Relaxed structures from a DFT study of the midpoint of the slip by 1/3[1-100] on (0001) in a random hcp Ru0.917Ta0.083 alloy

They can include metastable forms and reference structures, such as a clean host or a free molecule. Learned potentials proposed many of the starting structures, and made any amorphous part.

The alloy (Ru66Ta6), relaxed in r2SCAN with the slip held at 50% of its length:
72
Lattice="8.1729 -4.7186 0 0 9.4373 0 0.6811 0.3932 13.0275" pbc="T T T"
Ta 1.348 0.748 0.941
Ru 5.444 -1.591 1.084
Ru 8.182 -1.566 1.08
Ru 4.102 0.776 1.09
Ru 6.807 0.77 1.089
Ru 8.148 3.13 1.082
Ru 2.722 3.177 1.086
Ru 5.452 3.162 1.091
Ru 1.372 5.51 1.101
Ru 4.08 5.52 1.079
Ru 6.792 5.499 1.105
Ru 2.729 7.844 1.118
Ru 8.169 -3.13 3.238
Ru 4.08 -0.825 3.203
Ru 6.824 -0.803 3.19
Ru 5.484 1.605 3.214
Ru 8.186 1.586 3.193
Ru 1.328 3.946 3.237
Ru 4.117 3.944 3.198
Ru 6.823 3.915 3.222
Ru 2.721 6.297 3.239
Ta 2.759 1.6 3.316
Ru 5.457 6.291 3.264
Ru 1.37 8.627 3.252
Ru 5.42 -1.582 5.362
Ru 8.186 -1.603 5.4
Ru 1.334 0.769 5.409
Ru 4.092 0.756 5.42
Ta 6.813 0.778 5.402
Ru 2.716 3.18 5.446
Ru 5.454 3.167 5.393
Ru 8.169 3.166 5.432
Ru 1.383 5.503 5.388
Ru 4.071 5.502 5.357
Ru 6.819 5.483 5.392
Ru 2.725 7.861 5.421
Ru 4.063 -0.803 7.534
Ru 2.721 1.574 7.501
Ru 1.337 3.943 7.54
Ru 4.107 3.916 7.517
Ru 8.192 -3.129 7.561
Ru 6.82 -0.771 7.56
Ru 5.442 1.598 7.585
Ru 8.177 1.584 7.572
Ru 6.815 3.913 7.551
Ru 2.706 6.279 7.566
Ta 5.464 6.285 7.581
Ru 1.37 8.635 7.561
Ru 8.154 -1.582 9.644
Ru 4.076 0.769 9.598
Ru 6.801 0.807 9.647
Ru 2.752 7.84 9.643
Ru 5.439 -1.586 9.696
Ru 1.381 0.804 9.656
Ru 5.463 3.144 9.675
Ta 2.685 3.157 9.722
Ru 8.18 3.151 9.716
Ru 1.34 5.54 9.68
Ru 4.069 5.529 9.716
Ru 6.843 5.48 9.717
Ru 8.795 -2.733 11.917
Ta 4.796 -0.334 11.926
Ru 1.994 8.985 11.897
Ru 7.517 -0.406 11.985
Ru 3.434 2.011 11.996
Ru 6.163 2.022 11.99
Ru 4.783 4.315 11.986
Ru 7.48 4.347 12.035
Ru 2.029 4.38 12.04
Ru 0.687 6.642 12.023
Ru 6.118 6.622 12.009
Ru 3.388 6.683 12.016

The alloy (Ru66Ta6), relaxed in r2SCAN with the slip held at 50% of its length:
72
Lattice="8.1722 -4.7182 0 0 9.4365 0 -0.681 -0.3932 13.0267" pbc="T T T"
Ru 6.077 0.374 1.24
Ru 2.048 2.735 1.238
Ru 7.503 2.748 1.243
Ru 0.695 5.085 1.198
Ta 3.382 5.107 1.187
Ru 4.762 -1.953 1.269
Ru 7.492 -1.982 1.272
Ru 0.685 0.398 1.258
Ru 3.397 0.377 1.281
Ru 4.805 2.692 1.263
Ru 6.125 5.141 1.325
Ru 2.035 7.525 1.285
Ta 7.519 1.191 3.281
Ru 7.513 -3.53 3.389
Ru 3.403 -1.184 3.374
Ru 6.151 -1.2 3.363
Ru 2.042 1.185 3.385
Ru 4.752 1.197 3.381
Ru 0.689 3.517 3.37
Ru 3.408 3.529 3.379
Ru 6.098 3.541 3.366
Ru 2.07 5.93 3.39
Ru 4.779 5.903 3.436
Ru 0.707 8.278 3.39
Ru 4.731 -1.962 5.504
Ru 7.514 -1.988 5.508
Ru 0.666 0.386 5.515
Ru 3.377 0.375 5.501
Ru 2.034 2.753 5.544
Ru 4.779 2.779 5.533
Ru 7.487 2.775 5.536
Ru 0.705 5.094 5.539
Ru 3.384 5.107 5.473
Ru 6.149 5.097 5.515
Ru 2.039 7.474 5.541
Ta 6.089 0.378 5.638
Ru 7.535 -3.524 7.701
Ru 3.38 -1.169 7.69
Ru 2.041 1.156 7.686
Ru 4.733 1.188 7.725
Ru 7.518 1.18 7.696
Ru 0.665 3.541 7.666
Ru 3.418 3.53 7.651
Ru 6.128 3.508 7.706
Ru 2.034 5.915 7.725
Ta 4.777 5.899 7.693
Ru 0.697 8.268 7.719
Ru 6.152 -1.189 7.759
Ru 7.487 -1.97 9.838
Ru 6.124 0.405 9.843
Ru 4.796 2.758 9.814
Ru 7.492 2.752 9.837
Ru 0.687 5.115 9.841
Ru 2.05 7.477 9.827
Ru 4.757 -1.947 9.884
Ru 0.656 0.37 9.861
Ru 3.411 0.38 9.859
Ta 2.042 2.736 9.851
Ru 3.41 5.127 9.894
Ru 6.12 5.11 9.855
Ru 7.489 1.12 11.941
Ru 4.752 1.197 11.939
Ru 2.001 5.939 11.941
Ru 7.5 -3.477 11.971
Ru 3.386 -1.158 11.965
Ru 6.151 -1.197 11.961
Ru 2.04 1.127 11.999
Ru 3.427 3.515 11.98
Ru 0.653 3.563 11.957
Ru 4.733 5.931 11.973
Ru 0.701 8.227 11.96
Ta 6.161 3.581 12.052

The alloy (Ru66Ta6), relaxed in r2SCAN with the slip held at 50% of its length:
72
Lattice="8.1722 -4.7182 0 0 9.4365 0 0 -0.7864 13.0298" pbc="T T T"
Ru 6.748 0.778 0.983
Ru 1.392 5.511 0.986
Ru 6.873 -3.861 1.143
Ru 2.715 -1.559 1.079
Ru 5.46 -1.533 1.065
Ru 8.149 -1.54 1.063
Ru 1.311 0.768 1.101
Ru 4.097 0.762 1.058
Ru 2.695 3.112 1.09
Ru 5.434 3.048 1.188
Ta 4.111 5.499 1.159
Ru 0.02 7.825 1.153
Ta 0.066 5.497 3.184
Ru 4.094 -1.558 3.385
Ru 6.814 -1.613 3.377
Ru 0.015 0.771 3.447
Ru 2.741 0.803 3.39
Ru 5.414 0.817 3.365
Ru 1.339 3.112 3.424
Ru 4.067 3.165 3.411
Ru 6.803 3.18 3.41
Ru 1.397 7.884 3.435
Ru 2.72 5.523 3.46
Ru 5.489 5.492 3.492
Ru 5.413 -2.359 5.512
Ru 1.359 -0.003 5.53
Ru 4.078 -0.012 5.496
Ru 0.011 2.332 5.527
Ru 2.717 2.356 5.536
Ru 5.449 2.377 5.52
Ru 1.36 4.707 5.527
Ru 4.068 4.709 5.517
Ru 6.822 4.703 5.546
Ru 2.722 7.08 5.53
Ta 6.783 0.003 5.555
Ru 0.001 7.094 5.554
Ru 2.728 0.766 7.642
Ru 4.097 3.127 7.625
Ru 1.349 3.151 7.646
Ru 4.061 -1.555 7.658
Ru 6.836 -1.571 7.706
Ru 0.043 0.798 7.67
Ru 5.416 0.788 7.697
Ru 6.815 3.108 7.697
Ru 0.02 5.508 7.683
Ru 2.704 5.521 7.702
Ta 5.457 5.512 7.688
Ru 1.381 7.871 7.671
Ru 8.158 -2.37 9.848
Ru 6.804 0.01 9.821
Ta 2.732 2.349 9.83
Ru 5.475 2.357 9.821
Ru 1.369 4.726 9.845
Ru 6.819 4.707 9.847
Ru 2.727 7.085 9.822
Ru 5.436 -2.33 9.873
Ru 1.34 -0.022 9.862
Ru 4.084 -0.023 9.865
Ru 4.077 4.738 9.897
Ru 0.011 7.086 9.851
Ru 4.072 -1.577 11.996
Ru 6.823 -1.576 11.958
Ru 0.028 0.812 12.001
Ru 2.715 0.766 12.019
Ru 5.431 0.775 11.952
Ru 8.169 0.777 11.955
Ru 1.365 3.141 11.999
Ru 4.056 3.149 12.015
Ru 2.734 5.532 11.96
Ru 5.45 5.537 11.975
Ru 1.365 7.869 11.998
Ta 6.787 3.162 12.084

The alloy (Ru66Ta6), relaxed in r2SCAN with the slip held at 50% of its length:
72
Lattice="8.1722 -4.7182 0 0 9.4365 0 0.681 -0.3932 13.0235" pbc="T T T"
Ru 6.835 -3.912 1.109
Ru 2.705 -1.559 1.137
Ru 5.43 -1.56 1.097
Ru 8.17 -1.567 1.111
Ru 1.358 0.787 1.123
Ru 4.094 0.778 1.134
Ru 6.808 0.79 1.074
Ru 2.696 3.128 1.116
Ru 8.163 3.135 1.117
Ru 1.367 5.48 1.084
Ta 4.1 5.495 1.13
Ru 5.453 3.097 1.154
Ru 8.197 -3.101 3.208
Ru 4.08 -0.83 3.234
Ru 6.789 -0.83 3.17
Ru 1.375 -0.736 3.24
Ru 2.73 1.568 3.244
Ta 8.198 1.659 3.243
Ru 1.344 3.904 3.237
Ru 6.768 3.945 3.185
Ru 5.501 -3.13 3.255
Ru 5.494 1.548 3.268
Ru 4.06 3.88 3.262
Ru 2.769 6.323 3.289
Ru 6.085 -1.973 5.51
Ru 4.714 0.395 5.525
Ru 0.697 2.715 5.538
Ru 6.161 2.796 5.517
Ru 2.012 5.111 5.517
Ru 4.692 5.124 5.461
Ru 7.549 5.075 5.519
Ru 3.407 -1.93 5.6
Ru 2.026 0.344 5.59
Ta 7.468 0.316 5.596
Ru 3.411 2.773 5.587
Ru 0.732 7.522 5.619
Ru 4.792 3.539 7.621
Ru 2.034 3.554 7.646
Ta 6.135 5.892 7.614
Ru 2.063 -1.174 7.698
Ru 4.759 -1.157 7.657
Ru 7.514 -1.187 7.7
Ru 0.717 1.184 7.68
Ru 3.409 1.169 7.668
Ru 6.103 1.187 7.7
Ru 7.49 3.504 7.677
Ru 0.682 5.887 7.691
Ru 3.383 5.906 7.69
Ru 7.49 -4.325 9.786
Ru 3.421 -1.96 9.806
Ru 2.026 0.379 9.826
Ru 4.781 0.37 9.83
Ru 7.482 0.406 9.811
Ru 0.663 2.738 9.832
Ta 3.403 2.745 9.799
Ru 6.151 2.737 9.796
Ru 2.048 5.124 9.809
Ru 0.696 7.466 9.824
Ru 6.117 -1.939 9.851
Ru 4.755 5.136 9.873
Ru 6.131 -3.508 11.936
Ru 2.075 -1.166 11.976
Ru 4.747 -1.173 12.019
Ru 7.5 -1.181 11.978
Ru 0.716 1.207 12.009
Ru 3.405 1.157 12.036
Ru 6.111 1.162 11.994
Ru 2.027 3.54 11.999
Ru 4.727 3.547 12.002
Ta 7.476 3.549 11.977
Ru 0.686 5.87 11.998
Ru 3.392 5.926 11.964

The alloy (Ru66Ta6), relaxed in r2SCAN with the slip held at 50% of its length:
72
Lattice="8.1722 -4.7182 0 0 9.4365 0 -0.681 0.3932 13.0292" pbc="T T T"
Ru 6.839 -3.92 1.149
Ru 2.719 -1.542 1.118
Ru 5.437 -1.547 1.093
Ru 1.354 0.776 1.124
Ru 4.087 0.779 1.118
Ru 6.792 0.782 1.086
Ru -0.007 3.136 1.115
Ru 2.693 3.119 1.089
Ru 5.466 3.098 1.148
Ru 1.358 5.484 1.086
Ta 4.098 5.499 1.089
Ru -0.002 7.865 1.111
Ru 6.834 -0.793 3.245
Ru 2.73 1.568 3.237
Ru 1.371 3.911 3.227
Ru 4.086 3.913 3.246
Ru 2.745 6.324 3.249
Ru 5.475 -3.137 3.266
Ru 1.379 -0.779 3.275
Ru 4.085 -0.769 3.263
Ru 0.012 1.569 3.255
Ru 5.438 1.574 3.254
Ru 6.784 3.95 3.262
Ta 0.021 6.306 3.255
Ru 5.444 -1.537 5.329
Ru 0.055 3.128 5.34
Ru 2.706 3.15 5.337
Ru 4.076 5.469 5.269
Ru 6.8 -3.916 5.405
Ru 1.333 0.76 5.364
Ru 4.038 0.782 5.374
Ru 5.43 3.177 5.397
Ru 1.421 5.48 5.405
Ru -0.01 7.907 5.409
Ru 2.713 7.864 5.392
Ta 6.778 0.723 5.614
Ru 2.071 1.937 7.642
Ru 3.428 4.299 7.589
Ta 4.772 6.678 7.597
Ru 7.547 -2.702 7.687
Ru 0.69 -0.382 7.715
Ru 3.38 -0.403 7.704
Ru 4.8 1.934 7.68
Ru 6.158 4.284 7.707
Ru 0.583 4.362 7.674
Ru 2.016 6.696 7.721
Ru 6.102 -0.404 7.829
Ru 7.534 2.006 7.772
Ta 2.039 3.536 9.749
Ru 2.051 -1.172 9.818
Ru 7.467 -1.201 9.838
Ru 0.675 1.18 9.816
Ru 3.428 1.173 9.816
Ru 4.787 3.526 9.76
Ru 7.497 3.54 9.845
Ru 0.689 5.908 9.845
Ru 3.407 5.908 9.84
Ru 6.131 5.889 9.813
Ru 4.736 -1.172 9.857
Ru 6.126 1.198 9.868
Ru 4.767 -2.726 11.925
Ru 0.715 -0.378 11.949
Ru 4.745 1.958 11.944
Ru 2.033 6.71 11.936
Ru 7.522 -2.728 11.974
Ru 3.389 -0.382 11.992
Ru 6.139 -0.398 11.975
Ru 2.044 1.941 11.985
Ru 7.493 1.943 11.995
Ru 0.665 4.324 11.973
Ru 3.371 4.324 11.98
Ta 6.112 4.341 11.973

The alloy (Ru66Ta6), relaxed in r2SCAN with the slip held at 50% of its length:
72
Lattice="8.1722 -4.7182 0 0 9.4365 0 0 0.7864 13.033" pbc="T T T"
Ru 1.36 5.48 1.041
Ru 5.435 -1.55 1.063
Ru 8.169 -1.576 1.102
Ru 1.36 0.775 1.084
Ru 4.081 0.782 1.078
Ru 6.792 0.776 1.056
Ru 2.696 3.121 1.067
Ru 5.463 3.107 1.136
Ru 8.165 3.153 1.072
Ta 4.103 5.488 1.086
Ru 6.839 5.519 1.102
Ru 2.716 7.89 1.098
Ru 6.817 -0.81 3.23
Ru 0.021 1.583 3.239
Ru 5.444 1.575 3.248
Ru 6.783 3.946 3.217
Ta 0.041 6.311 3.18
Ru 4.08 -0.779 3.25
Ru 2.734 1.571 3.271
Ru 1.363 3.907 3.255
Ru 4.077 3.911 3.279
Ru 2.742 6.32 3.263
Ru 5.466 6.304 3.302
Ru 1.393 8.671 3.281
Ru 5.404 -1.563 5.376
Ru 1.368 0.781 5.389
Ru 4.07 0.782 5.415
Ru 0.004 3.118 5.396
Ru 2.7 3.137 5.39
Ru 5.465 3.165 5.388
Ru 8.17 3.156 5.389
Ru 1.363 5.484 5.439
Ru 4.08 5.512 5.361
Ru 6.817 5.502 5.377
Ru 2.734 7.866 5.42
Ta 6.78 0.767 5.561
Ru 4.115 3.922 7.426
Ru 4.049 -0.766 7.521
Ru 0.061 1.541 7.47
Ru 2.718 1.588 7.548
Ru 1.297 3.912 7.49
Ru 6.802 3.945 7.496
Ru 2.697 6.301 7.537
Ru 1.409 8.668 7.516
Ru 6.866 -0.872 7.593
Ru 5.417 1.618 7.597
Ru 0.041 6.336 7.591
Ta 5.437 6.265 7.602
Ta 2.736 3.934 9.732
Ru 6.88 -3.097 9.84
Ru 5.446 -0.762 9.839
Ru 5.471 3.889 9.759
Ru 0.019 8.625 9.792
Ru 2.707 -0.766 9.853
Ru 8.138 -0.756 9.912
Ru 4.104 1.528 9.879
Ru 6.781 1.538 9.86
Ru 1.309 1.574 9.856
Ru 1.385 6.293 9.87
Ru 4.056 6.313 9.909
Ru 5.451 -2.32 11.948
Ta 6.783 4.728 11.912
Ru 2.717 7.106 11.949
Ru 1.37 0.006 11.951
Ru 4.084 0.001 11.995
Ru 6.809 -0.001 11.983
Ru 2.726 2.338 12.002
Ru 8.164 2.342 11.98
Ru 0.036 2.388 11.968
Ru 5.43 2.353 11.952
Ru 1.37 4.712 11.982
Ru 4.056 4.714 11.96

The alloy (Ru66Ta6), relaxed in r2SCAN with the slip held at 50% of its length:
72
Lattice="8.1722 -4.7182 0 0 9.4365 0 0.681 0.3932 13.0251" pbc="T T T"
Ta 4.113 5.478 1.022
Ru 5.443 -1.557 1.08
Ru 8.164 -1.572 1.103
Ru 1.344 0.773 1.084
Ru 4.087 0.78 1.104
Ru 6.789 0.78 1.062
Ru 2.701 3.127 1.106
Ru 5.453 3.118 1.106
Ru 8.149 3.155 1.055
Ru 1.373 5.488 1.07
Ru 6.837 5.52 1.11
Ru 2.726 7.876 1.102
Ru 8.191 -3.131 3.232
Ru 4.077 -0.784 3.216
Ru 6.82 -0.809 3.2
Ru 2.729 1.572 3.228
Ru 5.439 1.589 3.235
Ta 8.217 1.595 3.164
Ru 1.368 3.9 3.236
Ru 4.083 3.907 3.244
Ru 6.775 3.941 3.198
Ru 1.388 8.669 3.237
Ru 2.756 6.327 3.254
Ru 5.462 6.296 3.281
Ru 4.071 5.495 5.335
Ru 5.412 -1.569 5.373
Ru 8.19 -1.595 5.402
Ru 1.349 0.784 5.394
Ru 4.059 0.77 5.39
Ru 2.712 3.144 5.437
Ru 5.454 3.175 5.416
Ru 8.169 3.17 5.417
Ru 1.383 5.483 5.41
Ru 6.835 5.487 5.385
Ru 2.725 7.872 5.426
Ta 6.767 0.771 5.497
Ru 4.069 -0.779 7.536
Ru 8.193 1.574 7.549
Ru 1.362 3.93 7.54
Ru 4.094 3.917 7.519
Ru 6.806 3.901 7.542
Ru 1.379 8.66 7.54
Ru 8.204 -3.134 7.551
Ru 6.834 -0.794 7.591
Ru 2.724 1.571 7.552
Ru 5.416 1.588 7.597
Ru 2.715 6.293 7.566
Ta 5.455 6.295 7.555
Ru 6.826 0.805 9.645
Ru 8.212 3.111 9.649
Ru 6.785 5.51 9.634
Ru 2.727 7.854 9.63
Ru 8.177 -1.602 9.673
Ru 5.418 -1.528 9.702
Ru 4.09 0.748 9.689
Ru 1.342 0.775 9.659
Ru 5.491 3.142 9.684
Ru 1.35 5.534 9.672
Ru 4.081 5.553 9.73
Ta 2.705 3.128 9.76
Ru 6.121 -2.695 11.942
Ru 4.713 4.277 11.932
Ta 7.508 4.373 11.894
Ru 3.366 6.729 11.948
Ru 2.084 -0.393 11.97
Ru 4.77 -0.382 12.032
Ru 7.497 -0.412 11.976
Ru 6.107 1.94 11.973
Ru 0.704 2.011 12.005
Ru 2.027 4.362 12.04
Ru 0.682 6.635 12.024
Ru 3.416 1.922 12.06
